Relaxed structures from a DFT study of TiCl4 adsorbed on bare NiO(100)

They can include metastable forms and reference structures, such as a clean host or a free molecule. Learned potentials proposed many of the starting structures, and made any amorphous part.

A slab (Cl4Ni48O48Ti), relaxed in r2SCAN+rVV10 with the first 32 atoms held:
101
Lattice="11.7369 0 0 0 11.7369 0 0 0 25" pbc="T T F"
O 1.479 1.464 5
O 4.413 1.464 5
O 7.348 1.464 5
O 10.282 1.464 5
Ni 0.016 2.931 5.016
Ni 2.951 2.931 5.016
Ni 5.885 2.931 5.016
Ni 8.819 2.931 5.016
O 1.479 4.398 5
O 4.413 4.398 5
O 7.348 4.398 5
O 10.282 4.398 5
Ni 0.016 5.865 5.016
Ni 2.951 5.865 5.016
Ni 5.885 5.865 5.016
Ni 8.819 5.865 5.016
O 1.479 7.332 5
O 4.413 7.332 5
O 7.348 7.332 5
O 10.282 7.332 5
Ni 0.016 8.799 5.016
Ni 2.951 8.799 5.016
Ni 5.885 8.799 5.016
Ni 8.819 8.799 5.016
O 1.479 10.266 5
O 4.413 10.266 5
O 7.348 10.266 5
O 10.282 10.266 5
Ni 0.016 11.733 5.016
Ni 2.951 11.733 5.016
Ni 5.885 11.733 5.016
Ni 8.819 11.733 5.016
Ni 4.4 1.466 7.046
Ni 10.263 1.467 7.044
Ni 4.4 7.329 7.046
Ni 10.263 7.328 7.044
Ni 1.456 10.266 7.046
O 8.794 -0.001 7.053
Ni 1.463 1.46 7.063
Ni 7.332 1.466 7.055
O 2.933 2.934 7.053
O 5.869 2.934 7.051
O 8.795 2.936 7.051
O 11.731 2.934 7.053
Ni 1.464 4.398 7.054
Ni 4.4 4.398 7.055
Ni 7.332 4.398 7.052
Ni 10.265 4.398 7.056
O 2.933 5.862 7.053
O 5.869 5.861 7.051
O 8.795 5.86 7.05
O 11.731 5.861 7.053
Ni 1.463 7.335 7.063
Ni 7.332 7.33 7.055
O 0.01 8.818 7.104
O 2.909 8.818 7.105
O 5.867 8.797 7.054
O 8.794 8.796 7.053
Ni 4.394 10.266 7.064
Ni 7.332 10.266 7.054
Ni 10.265 10.266 7.059
O 0.01 11.714 7.104
O 2.909 11.714 7.105
O 5.867 11.735 7.054
O 1.451 1.479 9.084
O 4.424 1.505 9.068
O 7.319 1.467 9.113
O 10.214 1.505 9.068
Ni 2.914 2.944 9.096
Ni 5.859 2.941 9.096
Ni 8.772 2.94 9.096
Ni 11.715 2.945 9.098
O 1.45 4.397 9.112
O 4.387 4.398 9.112
O 7.318 4.398 9.115
O 10.249 4.398 9.113
Ni 2.914 5.851 9.096
Ni 5.859 5.854 9.096
Ni 8.772 5.855 9.096
Ni 11.715 5.85 9.098
O 1.451 7.316 9.084
O 4.424 7.29 9.068
O 7.319 7.329 9.113
O 10.214 7.29 9.068
Ni 5.865 8.797 9.098
Ni 8.771 8.797 9.097
O 4.409 10.266 9.086
O 7.32 10.266 9.112
O 10.233 10.266 9.081
Ni 5.865 11.735 9.098
Ni 8.771 11.735 9.097
Ni 3.016 0.084 9.207
Ni 11.627 0.085 9.202
Ni 3.016 8.71 9.207
Ni 11.627 8.709 9.202
O 1.455 10.265 9.376
Ti 1.453 10.264 11.162
Cl 3.069 0.139 11.624
Cl 11.577 0.14 11.623
Cl 3.07 8.65 11.623
Cl 11.578 8.65 11.623
